Relaxed surfaces of RuRhIrZnGa2Ge2 (Pnn2)

Miller indices refer to the conventional cell with roughly a = 5.8 Å, b = 5.8 Å, c = 14.2 Å. A slab's termination, or an adsorbate's site, needn't be the most stable one. Unless it was free, the lattice is the bulk crystal's, which may come from another functional.

A (103) slab (24 Ga, 24 Ge, 12 Ir, 12 Rh, 12 Ru and 12 Zn atoms), relaxed in r2SCAN with the first 40 atoms held:
96
Lattice="5.7598 0 0 0 22.549 0 0 0 25.4151" pbc="T T F"
Ge 1.862 1.596 10.657
Ge 1.018 12.871 10.657
Ga 3.749 8.355 10.845
Ga 4.891 19.629 10.845
Ga 0.864 4.261 10.89
Ga 2.016 15.535 10.89
Ge 4.624 11.119 11.133
Ge 4.015 22.393 11.133
Zn 1.333 7.001 11.465
Zn 1.547 18.275 11.465
Ge 3.898 3.06 11.848
Ge 4.742 14.334 11.848
Ir 0 1.564 12.191
Rh 0 9.106 12.159
Ir 2.88 12.839 12.191
Rh 2.88 20.381 12.159
Ir 2.88 5.161 12.389
Ir 0 16.435 12.389
Ga 2.011 10.546 12.629
Ga 0.869 21.82 12.629
Ru 2.88 0.921 12.981
Ga 4.896 6.811 12.967
Ru 0 12.195 12.981
Ga 3.744 18.086 12.967
Ru 0 4.523 13.173
Rh 2.88 8.231 13.235
Ru 2.88 15.797 13.173
Rh 0 19.505 13.235
Ge 1.744 2.949 13.661
Ge 1.135 14.223 13.661
Zn 4.427 10.214 14.08
Zn 4.213 21.488 14.08
Ge 1.862 6.117 14.337
Ge 1.018 17.391 14.337
Ga 4.891 1.6 14.525
Ga 3.749 12.875 14.525
Ga 0.864 8.781 14.57
Ga 2.016 20.055 14.57
Ge 4.015 4.364 14.814
Ge 4.624 15.639 14.814
Ga 1.524 10.161 7.45
Ga 1.356 21.436 7.45
Ge 4.181 6.236 7.893
Ge 4.459 17.511 7.893
Zn 1.315 2.361 8.095
Zn 1.565 13.636 8.095
Ge 4.677 9.7 8.155
Ge 3.963 20.975 8.155
Rh 5.675 4.491 8.601
Ir 2.803 8.261 8.58
Rh 2.965 15.766 8.601
Ir 0.077 19.535 8.58
Ir 2.857 0.45 8.817
Ga 4.662 2.215 8.792
Ga 1.797 5.969 8.798
Ir 0.023 11.725 8.817
Ga 3.977 13.489 8.792
Ga 1.083 17.244 8.798
Ru 5.692 7.615 9.267
Ru 2.948 18.889 9.267
Ru 2.918 11.244 9.396
Ru 5.722 22.519 9.396
Rh 2.856 3.73 9.576
Rh 0.024 15.004 9.576
Ge 1.152 9.628 10.03
Ge 1.728 20.903 10.03
Zn 4.417 5.662 10.489
Zn 4.223 16.937 10.489
Zn 1.653 0.264 15.105
Zn 1.227 11.538 15.105
Ge 3.923 7.673 15.467
Ge 4.716 18.947 15.467
Rh 2.929 2.369 15.821
Rh 5.711 13.643 15.821
Ir 0.016 6.078 15.855
Ir 2.864 17.352 15.855
Ir 2.798 9.746 16.1
Ir 0.082 21.021 16.1
Ga 1.072 3.839 16.64
Ru 2.913 5.558 16.628
Ga 1.808 15.113 16.64
Ru 5.727 16.832 16.628
Ga 3.952 0.064 16.774
Rh 0.106 1.53 16.777
Ru 5.697 9.024 16.833
Ga 4.687 11.339 16.774
Rh 2.774 12.804 16.777
Ru 2.943 20.299 16.833
Ge 1.759 7.57 17.294
Ge 1.121 18.845 17.294
Zn 4.415 3.603 17.426
Zn 4.225 14.878 17.426
Ge 1.393 10.995 17.707
Ge 1.486 22.27 17.707
Ga 4.533 7.03 17.971
Ga 4.107 18.304 17.971

A (103) slab (24 Ga, 24 Ge, 12 Ir, 12 Rh, 12 Ru and 12 Zn atoms), relaxed in r2SCAN with the first 38 atoms held:
96
Lattice="5.7598 0 0 0 22.549 0 0 0 25.2171" pbc="T T F"
Ga 3.749 3.835 10.602
Ga 2.016 11.015 10.647
Ga 4.891 15.109 10.602
Ga 0.864 22.29 10.647
Ge 4.624 6.598 10.89
Ge 4.015 17.873 10.89
Zn 1.333 2.481 11.221
Zn 1.547 13.755 11.221
Ge 4.742 9.814 11.605
Ge 3.898 21.089 11.605
Rh 0 4.586 11.916
Ir 2.88 8.319 11.948
Rh 2.88 15.861 11.916
Ir 0 19.593 11.948
Ir 2.88 0.641 12.146
Ir 0 11.915 12.146
Ga 2.011 6.026 12.385
Ga 0.869 17.3 12.385
Ga 4.896 2.291 12.723
Ru 0 7.675 12.738
Ga 3.744 13.566 12.723
Ru 2.88 18.95 12.738
Ru 0 0.002 12.93
Ru 2.88 11.277 12.93
Rh 2.88 3.711 12.991
Rh 0 14.985 12.991
Ge 1.135 9.703 13.418
Ge 1.744 20.978 13.418
Zn 4.427 5.693 13.837
Zn 4.213 16.968 13.837
Ge 1.862 1.596 14.094
Ge 1.018 12.871 14.094
Ga 0.864 4.261 14.327
Ga 3.749 8.355 14.282
Ga 2.016 15.535 14.327
Ga 4.891 19.629 14.282
Ge 4.624 11.119 14.57
Ge 4.015 22.393 14.57
Ge 4.226 1.707 7.603
Ge 4.413 12.982 7.603
Zn 1.516 9.122 7.806
Zn 1.364 20.396 7.806
Ge 4.528 5.276 8.033
Ge 4.111 16.55 8.033
Ir 2.811 3.666 8.442
Rh 2.944 11.242 8.358
Ir 0.069 14.94 8.442
Rh 5.696 22.516 8.358
Ga 1.829 1.407 8.576
Ir 5.689 7.312 8.626
Ga 3.892 8.991 8.586
Ga 1.051 12.681 8.576
Ir 2.951 18.587 8.626
Ga 4.748 20.266 8.586
Ru 5.71 3.063 9.02
Ru 2.929 14.338 9.02
Ru 2.885 6.741 9.22
Ru 5.755 18.015 9.22
Ge 1.08 5.157 9.444
Rh 0.007 10.435 9.377
Ge 1.8 16.431 9.444
Rh 2.873 21.709 9.377
Zn 4.388 1.144 10.21
Zn 4.251 12.418 10.21
Ge 1.082 8.371 10.409
Ge 1.798 19.646 10.409
Zn 1.176 6.987 14.911
Zn 1.704 18.261 14.911
Ge 3.899 3.183 15.199
Ge 4.74 14.457 15.199
Ir 5.709 1.597 15.555
Rh 5.683 9.136 15.616
Ga 2.077 10.562 15.589
Ir 2.931 12.872 15.555
Rh 2.957 20.411 15.616
Ga 0.802 21.836 15.589
Ir 2.768 5.205 15.901
Ir 0.112 16.48 15.901
Ru 2.847 0.859 16.528
Ga 4.63 6.813 16.547
Ru 0.033 12.133 16.528
Ga 4.01 18.088 16.547
Ru 5.683 4.481 16.611
Rh 2.666 8.338 16.628
Ru 2.956 15.755 16.611
Rh 0.214 19.613 16.628
Ge 1.735 2.98 17.015
Ge 1.145 14.255 17.015
Zn 4.079 10.379 17.327
Zn 4.56 21.654 17.327
Ge 1.399 6.394 17.56
Ge 1.481 17.668 17.56
Ga 4.544 2.461 17.717
Ga 4.095 13.735 17.717
Ga 1.019 10.046 17.796
Ga 1.861 21.32 17.796

A (013) slab (24 Ga, 24 Ge, 12 Ir, 12 Rh, 12 Ru and 12 Zn atoms), relaxed in r2SCAN with the first 38 atoms held:
96
Lattice="5.8287 0 0 0 22.389 0 0 0 25.2962" pbc="T T F"
Ge 4.916 3.969 10.761
Ge 3.827 15.163 10.761
Zn 2.071 8.326 10.873
Zn 0.843 19.52 10.873
Ge 3.858 1.368 10.991
Ge 4.885 12.563 10.991
Ga 1.413 5.612 11.378
Ga 1.502 16.806 11.378
Ga 4.559 9.504 11.566
Ga 4.184 20.699 11.566
Ru 2.914 3.571 12.064
Ru 0 14.766 12.064
Ge 0.913 2.216 12.205
Ge 2.002 13.411 12.205
Rh 0 7.511 12.316
Ru 2.914 11.192 12.255
Rh 2.914 18.705 12.316
Ru 0 22.386 12.255
Zn 3.757 5.938 12.84
Zn 4.986 17.132 12.84
Ir 2.914 0.701 13.109
Rh 0 4.406 13.077
Ir 0 11.895 13.109
Rh 2.914 15.601 13.077
Ir 2.914 8.326 13.306
Ir 0 19.521 13.306
Ge 0.944 9.689 13.359
Ge 1.971 20.883 13.359
Ga 4.416 2.508 13.936
Ga 4.327 13.702 13.936
Ga 1.27 6.393 14.13
Ga 1.645 17.587 14.13
Ge 3.827 10.718 14.424
Ge 4.916 21.913 14.424
Zn 2.071 3.88 14.535
Zn 0.843 15.075 14.535
Ge 4.885 8.118 14.654
Ge 3.858 19.312 14.654
Zn 1.179 2.3 7.396
Zn 1.736 13.494 7.396
Ge 4.367 6.233 7.698
Ge 4.376 17.427 7.698
Ga 4.247 2.653 7.857
Ga 1.552 10.152 7.883
Ga 4.496 13.848 7.857
Ga 1.362 21.346 7.883
Ru 2.921 8.046 8.469
Ru 5.822 19.24 8.469
Ru 0.003 4.387 8.563
Ge 1.058 6.616 8.605
Ru 2.911 15.581 8.563
Ge 1.857 17.811 8.605
Rh 2.836 0.838 8.697
Rh 0.078 12.032 8.697
Zn 3.961 10.416 8.78
Zn 4.783 21.61 8.78
Rh 0.074 8.844 9.422
Rh 2.84 20.038 9.422
Ir 2.959 5.189 9.493
Ir 5.784 16.383 9.493
Ir 0.011 1.597 9.704
Ge 2 2.99 9.742
Ir 2.904 12.791 9.704
Ge 0.915 14.184 9.742
Ga 4.393 7.061 10.331
Ga 4.35 18.255 10.331
Ga 1.292 10.837 10.486
Ga 1.622 22.031 10.486
Ga 1.34 1.122 14.903
Ga 1.574 12.316 14.903
Ga 4.588 5.038 15.237
Ga 4.156 16.232 15.237
Ru 0 10.309 15.727
Ru 2.914 21.504 15.727
Rh 0.065 3.019 15.974
Ru 2.891 6.748 16.013
Rh 2.849 14.213 15.974
Ru 0.023 17.942 16.013
Ge 1.871 8.899 16.313
Ge 1.043 20.093 16.313
Ir 5.801 7.293 16.67
Rh 2.849 11.11 16.653
Ir 2.942 18.487 16.67
Rh 0.066 22.304 16.653
Zn 4.01 1.468 16.754
Zn 4.733 12.663 16.754
Ir 3.001 3.786 16.871
Ge 1.072 5.154 16.856
Ir 5.742 14.981 16.871
Ge 1.842 16.349 16.856
Ga 4.281 9.16 17.342
Ga 4.462 20.355 17.342
Ga 1.605 1.704 17.464
Ga 1.31 12.899 17.464
Ge 4.201 5.679 17.916
Ge 4.542 16.873 17.916

A (001) slab (16 Ga, 16 Ge, 8 Ir, 8 Rh, 8 Ru and 8 Zn atoms), relaxed in r2SCAN with the first 28 atoms held:
64
Lattice="5.7598 0 0 0 11.6575 0 0 0 28.6569" pbc="T T F"
Ge 4.015 0.913 11.472
Ge 1.744 4.916 11.472
Ge 4.015 6.741 11.472
Ge 1.744 10.745 11.472
Ru 2.88 2.914 12.225
Ru 2.88 8.743 12.225
Ga 0.869 1.413 12.993
Ga 4.891 4.416 12.993
Ga 0.869 7.241 12.993
Ga 4.891 10.245 12.993
Rh 2.88 0 13.538
Rh 2.88 5.829 13.538
Zn 4.213 2.071 14.328
Zn 1.547 3.757 14.328
Zn 4.213 7.9 14.328
Zn 1.547 9.586 14.328
Rh 0 0 14.924
Rh 0 5.829 14.924
Ga 2.016 1.27 15.613
Ga 3.744 4.559 15.613
Ga 2.016 7.099 15.613
Ga 3.744 10.388 15.613
Ir 0 2.914 16.207
Ir 0 8.743 16.207
Ge 4.742 0.944 17.114
Ge 1.018 4.885 17.114
Ge 4.742 6.772 17.114
Ge 1.018 10.714 17.114
Zn 4.541 4.891 7.515
Zn 1.219 6.767 7.515
Rh 3.051 2.972 7.992
Rh 2.709 8.685 7.992
Ga 4.784 1.353 8.288
Ga 0.975 10.304 8.288
Ga 0.996 4.175 8.446
Ga 4.764 7.483 8.446
Ir 2.88 5.829 9.215
Ir 2.88 0 9.284
Ge 1.716 1.976 9.847
Ge 4.044 9.681 9.847
Ru 0 0 10.043
Ru 0 5.829 10.023
Ge 3.908 3.806 10.065
Ge 1.852 7.852 10.065
Ir 0.02 2.928 11.245
Ir 5.74 8.729 11.245
Ru 2.897 2.914 17.223
Ru 2.863 8.744 17.223
Ir 2.88 0 18.295
Ir 2.88 5.829 18.406
Ge 1.13 1.991 18.499
Ge 4.63 9.666 18.499
Ge 4.535 3.838 18.708
Ge 1.225 7.819 18.708
Ru 0 5.829 19.231
Ru 0 0 19.321
Ga 3.854 1.523 20.123
Ga 1.906 10.135 20.123
Ga 1.867 4.456 20.179
Ga 3.893 7.202 20.179
Rh 0.141 2.827 20.49
Rh 5.619 8.83 20.49
Zn 1.614 0.902 21.153
Zn 4.145 10.756 21.153

A (102) slab (24 Ga, 24 Ge, 12 Ir, 12 Rh, 12 Ru and 12 Zn atoms), relaxed in r2SCAN with the first 38 atoms held:
96
Lattice="5.7598 0 0 0 18.4007 0 0 0 28.2392" pbc="T T F"
Zn 4.427 5.398 11.526
Ga 0.864 3.896 11.72
Rh 2.88 15.744 11.677
Ru 2.88 11.05 11.754
Ge 1.135 9.41 11.917
Ga 3.744 13.334 12.01
Ge 3.898 2.528 12.418
Ga 0.869 17.06 12.425
Ir 0 0.994 12.455
Ga 3.749 7.916 12.494
Rh 0 14.671 12.556
Zn 1.333 6.466 12.831
Ru 2.88 0.205 13.101
Ge 1.018 12.379 13.213
Ge 4.624 10.566 13.33
Ir 2.88 4.478 13.369
Zn 4.213 16.444 13.781
Rh 0 8.39 13.932
Ru 0 3.696 14.009
Ga 2.016 14.943 13.975
Ge 1.744 2.056 14.172
Ga 4.896 5.98 14.265
Ga 4.891 0.562 14.749
Ga 2.011 9.706 14.68
Ir 2.88 12.04 14.71
Ge 4.742 13.574 14.673
Rh 2.88 7.317 14.811
Zn 1.547 17.512 15.085
Ru 0 11.252 15.356
Ge 1.862 5.025 15.468
Ge 4.015 3.212 15.585
Ir 0 15.525 15.624
Zn 4.427 9.09 16.036
Rh 2.88 1.036 16.187
Ga 0.864 7.589 16.23
Ru 2.88 14.743 16.264
Ge 1.135 13.103 16.427
Ga 3.744 17.026 16.519
Ga 1.338 17.872 7.339
Ga 0.945 13.434 7.777
Ga 3.572 4.201 7.945
Ge 3.948 17.041 7.875
Ir 0.166 15.739 8.106
Rh 0.166 11.037 8.243
Zn 1.43 2.639 8.411
Ru 2.933 14.885 8.653
Ge 1.042 8.884 8.766
Ir 2.986 0.637 8.917
Ge 4.373 6.684 8.981
Zn 4.456 12.924 9.117
Ga 4.859 2.294 9.423
Ru 0.068 0.059 9.471
Rh 5.684 4.633 9.455
Ga 2.079 11.759 9.511
Ge 1.78 16.724 9.716
Ge 4.62 9.911 10.036
Ga 1.919 5.949 10.147
Ir 2.868 8.249 10.23
Ga 4.869 15.354 10.272
Rh 2.889 3.594 10.354
Zn 1.403 13.955 10.561
Ru 0.018 7.548 10.791
Ge 1.843 1.338 10.937
Ir 5.743 11.796 11.147
Ge 4.072 17.975 11.071
Ga 0.85 2.369 16.898
Ir 5.752 4.718 16.943
Ge 3.855 6.23 16.958
Ga 3.708 11.698 16.999
Rh 0.005 18.366 16.997
Zn 1.268 10.138 17.316
Ru 2.856 3.902 17.591
Ge 1.042 16.078 17.737
Ge 4.627 14.325 17.804
Ir 2.889 8.167 18.016
Zn 4.19 1.571 18.344
Ga 1.981 0.217 18.376
Rh 5.707 12.128 18.385
Ru 0.009 7.481 18.532
Ge 1.704 5.763 18.789
Ga 4.772 9.767 18.804
Ga 4.946 4.044 19.133
Rh 2.781 11.062 19.194
Ir 2.849 15.527 19.311
Ga 1.745 13.268 19.576
Zn 1.734 2.678 19.761
Ge 1.441 9.124 19.818
Ru 0.023 15.085 19.777
Ge 3.982 6.833 20.018
Ir 0.09 0.746 20.118
Zn 4.179 13.082 20.146
Ge 4.515 17.137 20.108
Ru 2.908 0.436 20.547
Rh 3.103 4.678 20.525
Ge 1.366 16.975 20.785
Ga 4.275 2.471 21.06
